Relaxed structures: I4/mmm Li2CN2(101) on P-6m2 InSe(0001)

5 cells of Li2CN2(101) on 6 of InSe(0001), with [1-3-1] along [1-100]; the film is strained by +2.8% and −4.6% in the plane and +2.3% along its normal. The learned potential PET-MAD placed the film on the substrate, for up to three pairs of terminations. DFT then relaxed up to 6 Å on each side of the interface, with the rest of the substrate held and the rest of the film rigid, and the same atoms of each slab alone.

The strained slab of I4/mmm Li2CN2(101) alone (30 C, 60 Li and 60 N atoms), relaxed in r2SCAN+rVV10:
150
Lattice="0 6.9732 0 -12.0779 0 0 0 0 32" pbc="T T F"
Li -6.09 0.99 6.734
Li -10.921 2.384 6.734
Li -3.674 3.779 6.734
Li -8.505 5.173 6.734
Li -1.258 6.568 6.734
N -11.596 0.514 6.973
N -4.35 1.909 6.973
N -9.181 3.304 6.973
N -1.934 4.698 6.973
N -6.765 6.093 6.973
C -3.422 1.277 7.459
C -8.253 2.672 7.459
C -1.006 4.066 7.459
C -5.837 5.461 7.459
C -10.668 6.856 7.459
N -2.486 0.645 7.953
N -7.318 2.04 7.953
N -0.071 3.434 7.953
N -4.902 4.829 7.953
N -9.733 6.223 7.953
Li -7.926 0.111 8.315
Li -0.68 1.505 8.315
Li -5.511 2.9 8.315
Li -10.342 4.294 8.315
Li -3.095 5.689 8.315
Li -2.359 0.534 10.002
Li -7.191 1.928 10.002
Li -12.022 3.323 10.002
Li -4.775 4.718 10.002
Li -9.606 6.112 10.002
N -0.528 1.371 10.341
N -5.359 2.766 10.341
N -10.19 4.16 10.341
N -2.943 5.555 10.341
N -7.775 6.95 10.341
C -11.684 0.749 10.861
C -4.438 2.143 10.861
C -9.269 3.538 10.861
C -2.022 4.933 10.861
C -6.853 6.327 10.861
N -10.764 0.127 11.382
N -3.517 1.522 11.382
N -8.348 2.916 11.382
N -1.101 4.311 11.382
N -5.933 5.705 11.382
Li -8.925 0.953 11.719
Li -1.678 2.348 11.719
Li -6.509 3.743 11.719
Li -11.341 5.137 11.719
Li -4.094 6.532 11.719
Li -10.654 0.002 13.419
Li -3.407 1.396 13.419
Li -8.239 2.791 13.419
Li -0.992 4.186 13.419
Li -5.823 5.58 13.419
N -8.783 0.876 13.754
N -1.536 2.27 13.754
N -6.368 3.665 13.754
N -11.199 5.06 13.754
N -3.952 6.454 13.754
C -7.912 0.191 14.284
C -0.665 1.586 14.284
C -5.496 2.98 14.284
C -10.327 4.375 14.284
C -3.081 5.77 14.284
N -11.873 0.902 14.816
N -4.626 2.296 14.816
N -9.457 3.691 14.816
N -2.211 5.086 14.816
N -7.042 6.48 14.816
Li -5.165 0.384 15.152
Li -9.996 1.778 15.152
Li -2.75 3.173 15.152
Li -7.581 4.568 15.152
Li -0.334 5.962 15.152
Li -11.726 0.827 16.851
Li -4.479 2.221 16.851
Li -9.31 3.616 16.851
Li -2.063 5.01 16.851
Li -6.895 6.405 16.851
N -5.024 0.306 17.186
N -9.855 1.701 17.186
N -2.608 3.095 17.186
N -7.439 4.49 17.186
N -0.192 5.885 17.186
C -8.983 1.016 17.717
C -1.737 2.411 17.717
C -6.568 3.805 17.717
C -11.399 5.2 17.717
C -4.152 6.594 17.717
N -8.113 0.332 18.248
N -0.866 1.727 18.248
N -5.698 3.121 18.248
N -10.529 4.516 18.248
N -3.282 5.911 18.248
Li -6.237 1.209 18.584
Li -11.068 2.603 18.584
Li -3.821 3.998 18.584
Li -8.652 5.393 18.584
Li -1.406 6.787 18.584
Li -7.966 0.257 20.283
Li -0.719 1.651 20.283
Li -5.551 3.046 20.283
Li -10.382 4.441 20.283
Li -3.135 5.835 20.283
N -6.095 1.131 20.619
N -10.926 2.526 20.619
N -3.679 3.92 20.619
N -8.511 5.315 20.619
N -1.264 6.709 20.619
C -5.187 0.489 21.134
C -10.018 1.884 21.134
C -2.771 3.279 21.134
C -7.603 4.673 21.134
C -0.356 6.068 21.134
N -9.108 1.247 21.648
N -1.861 2.642 21.648
N -6.693 4.037 21.648
N -11.524 5.431 21.648
N -4.277 6.826 21.648
Li -2.441 0.694 21.998
Li -7.272 2.088 21.998
Li -0.026 3.483 21.998
Li -4.857 4.878 21.998
Li -9.688 6.272 21.998
Li -8.959 1.119 23.682
Li -1.712 2.513 23.682
Li -6.543 3.908 23.682
Li -11.374 5.303 23.682
Li -4.128 6.697 23.682
N -2.321 0.587 24.038
N -7.152 1.982 24.038
N -11.983 3.376 24.038
N -4.736 4.771 24.038
N -9.567 6.165 24.038
C -6.219 1.349 24.533
C -11.051 2.743 24.533
C -3.804 4.138 24.533
C -8.635 5.532 24.533
C -1.388 6.927 24.533
N -5.296 0.722 25.028
N -10.127 2.116 25.028
N -2.88 3.511 25.028
N -7.711 4.906 25.028
N -0.465 6.3 25.028
Li -10.802 0.246 25.268
Li -3.555 1.641 25.268
Li -8.386 3.035 25.268
Li -1.139 4.43 25.268
Li -5.97 5.825 25.268
